Relaxed structures: P-3m1 MgO2H2(0001) on Cmc21 Mg2PN3(100)

6 cells of MgO2H2(0001) on 2 of Mg2PN3(100), with [1-100] along [010]; the film is strained by +4.3% and +0.1% in the plane and −0.5% along its normal. The learned potential PET-MAD placed the film on the substrate, for up to three pairs of terminations. DFT then relaxed up to 6 Å on each side of the interface, with the rest of the substrate held and the rest of the film rigid, and the same atoms of each slab alone.

The interface (48 H, 56 Mg, 48 N, 48 O and 16 P atoms), relaxed in r2SCAN+rVV10:
216
Lattice="0 5.6369 0 -9.3732 0 0 0 0 50.4" pbc="T T F"
Mg -6.992 1.897 7.02
Mg -2.306 1.897 7.02
Mg -9.336 3.744 7.021
Mg -4.649 3.744 7.021
N -4.902 1.73 7.124
N -0.215 1.73 7.124
N -7.245 3.909 7.126
N -2.558 3.909 7.126
N -7.603 0.615 8.515
N -2.916 0.615 8.515
P -9.27 0.933 8.491
P -4.583 0.933 8.491
P -6.926 4.706 8.493
P -2.24 4.706 8.493
N -5.26 5.025 8.516
N -0.573 5.025 8.516
N -4.918 1.713 9.88
N -0.231 1.713 9.88
N -7.262 3.925 9.881
N -2.575 3.925 9.881
Mg -7.039 1.876 10.109
Mg -2.352 1.876 10.109
Mg -4.696 3.761 10.107
Mg -0.009 3.761 10.107
Mg -4.694 0.936 11.782
Mg -0.007 0.936 11.782
Mg -7.037 4.701 11.782
Mg -2.35 4.701 11.782
N -7.266 1.11 12.005
N -2.58 1.11 12.005
N -4.923 4.527 12.005
N -0.237 4.527 12.005
P -6.929 1.905 13.368
P -2.243 1.905 13.368
N -5.267 2.199 13.368
N -0.58 2.199 13.368
N -7.61 3.438 13.368
N -2.923 3.438 13.368
P -9.273 3.732 13.368
P -4.586 3.732 13.368
N -7.266 1.11 14.731
N -2.58 1.11 14.731
N -4.923 4.527 14.731
N -0.237 4.527 14.731
Mg -4.694 0.936 14.953
Mg -0.007 0.936 14.953
Mg -7.037 4.701 14.953
Mg -2.35 4.701 14.953
Mg -7.037 1.882 16.632
Mg -2.35 1.882 16.632
Mg -4.694 3.755 16.632
Mg -0.007 3.755 16.632
N -4.923 1.709 16.854
N -0.237 1.709 16.854
N -7.266 3.928 16.854
N -2.58 3.928 16.854
N -7.61 0.62 18.217
N -2.923 0.62 18.217
P -9.273 0.913 18.217
P -4.586 0.913 18.217
P -6.929 4.724 18.217
P -2.243 4.724 18.217
N -5.267 5.017 18.217
N -0.58 5.017 18.217
N -4.923 1.709 19.58
N -0.237 1.709 19.58
N -7.266 3.928 19.58
N -2.58 3.928 19.58
Mg -7.027 1.885 19.805
Mg -2.367 1.88 19.81
Mg -4.667 3.743 19.774
Mg -0.033 3.761 19.797
Mg -6.981 4.69 21.439
Mg -9.32 0.942 21.465
Mg -4.763 0.948 21.539
Mg -2.403 4.733 21.539
N -7.176 1.081 21.748
N -2.677 1.172 21.711
N -4.876 4.465 21.687
N -0.281 4.578 21.66
N -0.586 2.246 22.963
N -7.602 3.455 22.95
P -9.267 3.761 22.994
P -6.945 1.927 23.128
P -2.236 1.923 23.063
P -4.598 3.692 23.065
N -5.261 2.169 23.238
N -2.946 3.465 23.249
N -5.145 4.643 24.306
N -2.378 1.064 24.424
N -0.121 4.555 24.367
N -7.46 1.252 24.496
Mg -7.28 4.799 24.543
Mg -0.201 0.988 24.597
Mg -4.362 0.893 24.93
Mg -2.233 4.618 24.998
H -4.918 4.168 25.181
H -2.197 2.233 25.669
H -8.055 2.277 25.847
H -5.95 2.336 25.753
H -0.225 4.908 25.878
H -6.928 0.471 25.99
O -2.122 2.935 26.397
O -5.278 2.293 26.462
O -6.881 5.35 26.645
O -3.664 5.381 26.567
O -0.532 5.456 26.684
O -8.345 2.502 26.77
Mg -3.693 3.541 27.536
Mg -5.214 0.557 27.71
Mg -2.182 0.572 27.674
Mg -0.572 3.457 27.664
Mg -8.399 0.638 27.819
Mg -6.853 3.409 27.784
O -3.692 1.651 28.607
O -0.65 1.598 28.704
O -5.265 4.337 28.664
O -2.14 4.387 28.717
O -6.775 1.546 28.793
O -8.386 4.387 28.78
H -3.642 1.749 29.562
H -5.188 4.271 29.621
H -0.747 1.632 29.66
H -8.431 4.329 29.739
H -2.148 4.407 29.678
H -6.754 1.502 29.754
H -8.391 2.482 30.291
H -5.281 2.488 30.291
H -2.146 2.624 30.296
H -6.828 5.303 30.291
H -3.698 5.416 30.293
H -0.572 5.377 30.291
O -8.389 2.522 31.252
O -5.264 2.522 31.252
O -2.14 2.522 31.252
O -6.827 5.34 31.252
O -3.702 5.34 31.252
O -0.578 5.34 31.252
Mg -8.389 0.647 32.275
Mg -5.264 0.647 32.275
Mg -2.14 0.647 32.275
Mg -6.827 3.466 32.275
Mg -3.702 3.466 32.275
Mg -0.578 3.466 32.275
O -6.827 1.592 33.296
O -3.702 1.592 33.296
O -0.578 1.592 33.296
O -8.389 4.411 33.296
O -5.264 4.411 33.296
O -2.14 4.411 33.296
H -6.827 1.578 34.262
H -3.702 1.578 34.262
H -0.578 1.578 34.262
H -8.389 4.396 34.262
H -5.264 4.396 34.262
H -2.14 4.396 34.262
H -8.389 2.535 34.835
H -5.264 2.535 34.835
H -2.14 2.535 34.835
H -6.827 5.354 34.835
H -3.702 5.354 34.835
H -0.578 5.354 34.835
O -8.389 2.522 35.801
O -5.264 2.522 35.801
O -2.14 2.522 35.801
O -6.827 5.34 35.801
O -3.702 5.34 35.801
O -0.578 5.34 35.801
Mg -8.389 0.647 36.823
Mg -5.264 0.647 36.823
Mg -2.14 0.647 36.823
Mg -6.827 3.466 36.823
Mg -3.702 3.466 36.823
Mg -0.578 3.466 36.823
O -6.827 1.592 37.845
O -3.702 1.592 37.845
O -0.578 1.592 37.845
O -8.389 4.411 37.845
O -5.264 4.411 37.845
O -2.14 4.411 37.845
H -6.827 1.578 38.81
H -3.702 1.578 38.81
H -0.578 1.578 38.81
H -8.389 4.396 38.81
H -5.264 4.396 38.81
H -2.14 4.396 38.81
H -8.388 2.535 39.434
H -5.264 2.535 39.434
H -2.139 2.535 39.434
H -6.826 5.354 39.434
H -3.702 5.354 39.434
H -0.577 5.354 39.434
O -8.384 2.512 40.394
O -5.259 2.512 40.394
O -2.135 2.512 40.394
O -6.821 5.33 40.394
O -3.697 5.33 40.394
O -0.573 5.33 40.394
Mg -8.386 0.641 41.424
Mg -5.261 0.641 41.424
Mg -2.137 0.641 41.424
Mg -6.824 3.459 41.424
Mg -3.699 3.459 41.424
Mg -0.575 3.459 41.424
O -6.823 1.591 42.431
O -3.699 1.591 42.431
O -0.574 1.591 42.431
O -8.385 4.409 42.431
O -5.261 4.409 42.431
O -2.136 4.409 42.431
H -6.819 1.564 43.386
H -3.694 1.564 43.386
H -0.57 1.564 43.386
H -8.381 4.382 43.386
H -5.256 4.382 43.386
H -2.132 4.382 43.386

The strained slab of P-3m1 MgO2H2(0001) alone (48 H, 24 Mg and 48 O atoms), relaxed in r2SCAN+rVV10:
120
Lattice="0 5.6369 0 -9.3732 0 0 0 0 30.72" pbc="T T F"
H -8.382 2.519 6.521
H -5.258 2.519 6.521
H -2.133 2.519 6.521
H -6.82 5.337 6.521
H -3.695 5.337 6.521
H -0.571 5.337 6.521
O -8.382 2.499 7.478
O -5.258 2.499 7.478
O -2.134 2.499 7.478
O -6.82 5.317 7.477
O -3.696 5.317 7.477
O -0.571 5.317 7.477
Mg -8.383 0.629 8.493
Mg -5.258 0.629 8.493
Mg -2.134 0.629 8.493
Mg -6.82 3.447 8.493
Mg -3.696 3.447 8.493
Mg -0.572 3.447 8.493
O -6.82 1.573 9.519
O -3.696 1.573 9.519
O -0.571 1.573 9.519
O -8.382 4.392 9.519
O -5.258 4.392 9.519
O -2.134 4.392 9.519
H -6.82 1.555 10.481
H -3.695 1.555 10.481
H -0.571 1.555 10.481
H -8.382 4.374 10.481
H -5.258 4.374 10.481
H -2.133 4.374 10.481
H -8.381 2.516 11.103
H -5.257 2.516 11.103
H -2.132 2.516 11.103
H -6.819 5.334 11.103
H -3.695 5.334 11.103
H -0.57 5.334 11.103
O -8.381 2.499 12.065
O -5.256 2.499 12.065
O -2.132 2.499 12.065
O -6.818 5.317 12.065
O -3.694 5.317 12.065
O -0.57 5.317 12.065
Mg -8.381 0.624 13.087
Mg -5.256 0.624 13.087
Mg -2.132 0.624 13.087
Mg -6.819 3.443 13.087
Mg -3.694 3.443 13.087
Mg -0.57 3.443 13.087
O -6.819 1.569 14.109
O -3.694 1.569 14.109
O -0.57 1.569 14.109
O -8.381 4.388 14.109
O -5.256 4.388 14.109
O -2.132 4.388 14.109
H -6.819 1.555 15.075
H -3.694 1.555 15.075
H -0.57 1.555 15.075
H -8.381 4.373 15.075
H -5.256 4.373 15.075
H -2.132 4.373 15.075
H -8.381 2.512 15.648
H -5.256 2.512 15.648
H -2.132 2.512 15.648
H -6.819 5.331 15.648
H -3.694 5.331 15.648
H -0.57 5.331 15.648
O -8.381 2.499 16.613
O -5.256 2.499 16.613
O -2.132 2.499 16.613
O -6.818 5.317 16.613
O -3.694 5.317 16.613
O -0.57 5.317 16.613
Mg -8.381 0.624 17.636
Mg -5.256 0.624 17.636
Mg -2.132 0.624 17.636
Mg -6.819 3.443 17.636
Mg -3.694 3.443 17.636
Mg -0.57 3.443 17.636
O -6.819 1.569 18.657
O -3.694 1.569 18.657
O -0.57 1.569 18.657
O -8.381 4.388 18.657
O -5.256 4.388 18.657
O -2.132 4.388 18.657
H -6.819 1.555 19.623
H -3.694 1.555 19.623
H -0.57 1.555 19.623
H -8.381 4.373 19.623
H -5.256 4.373 19.623
H -2.132 4.373 19.623
H -8.38 2.512 20.247
H -5.256 2.512 20.247
H -2.131 2.512 20.247
H -6.818 5.33 20.247
H -3.693 5.33 20.247
H -0.569 5.33 20.247
O -8.375 2.489 21.206
O -5.251 2.489 21.206
O -2.127 2.489 21.206
O -6.813 5.307 21.206
O -3.689 5.307 21.206
O -0.564 5.307 21.206
Mg -8.378 0.618 22.237
Mg -5.253 0.618 22.237
Mg -2.129 0.618 22.237
Mg -6.815 3.436 22.237
Mg -3.691 3.436 22.237
Mg -0.567 3.436 22.237
O -6.815 1.567 23.244
O -3.691 1.567 23.244
O -0.566 1.567 23.244
O -8.377 4.386 23.244
O -5.253 4.386 23.244
O -2.128 4.386 23.244
H -6.81 1.541 24.199
H -3.686 1.541 24.199
H -0.562 1.541 24.199
H -8.373 4.359 24.199
H -5.248 4.359 24.199
H -2.124 4.359 24.199
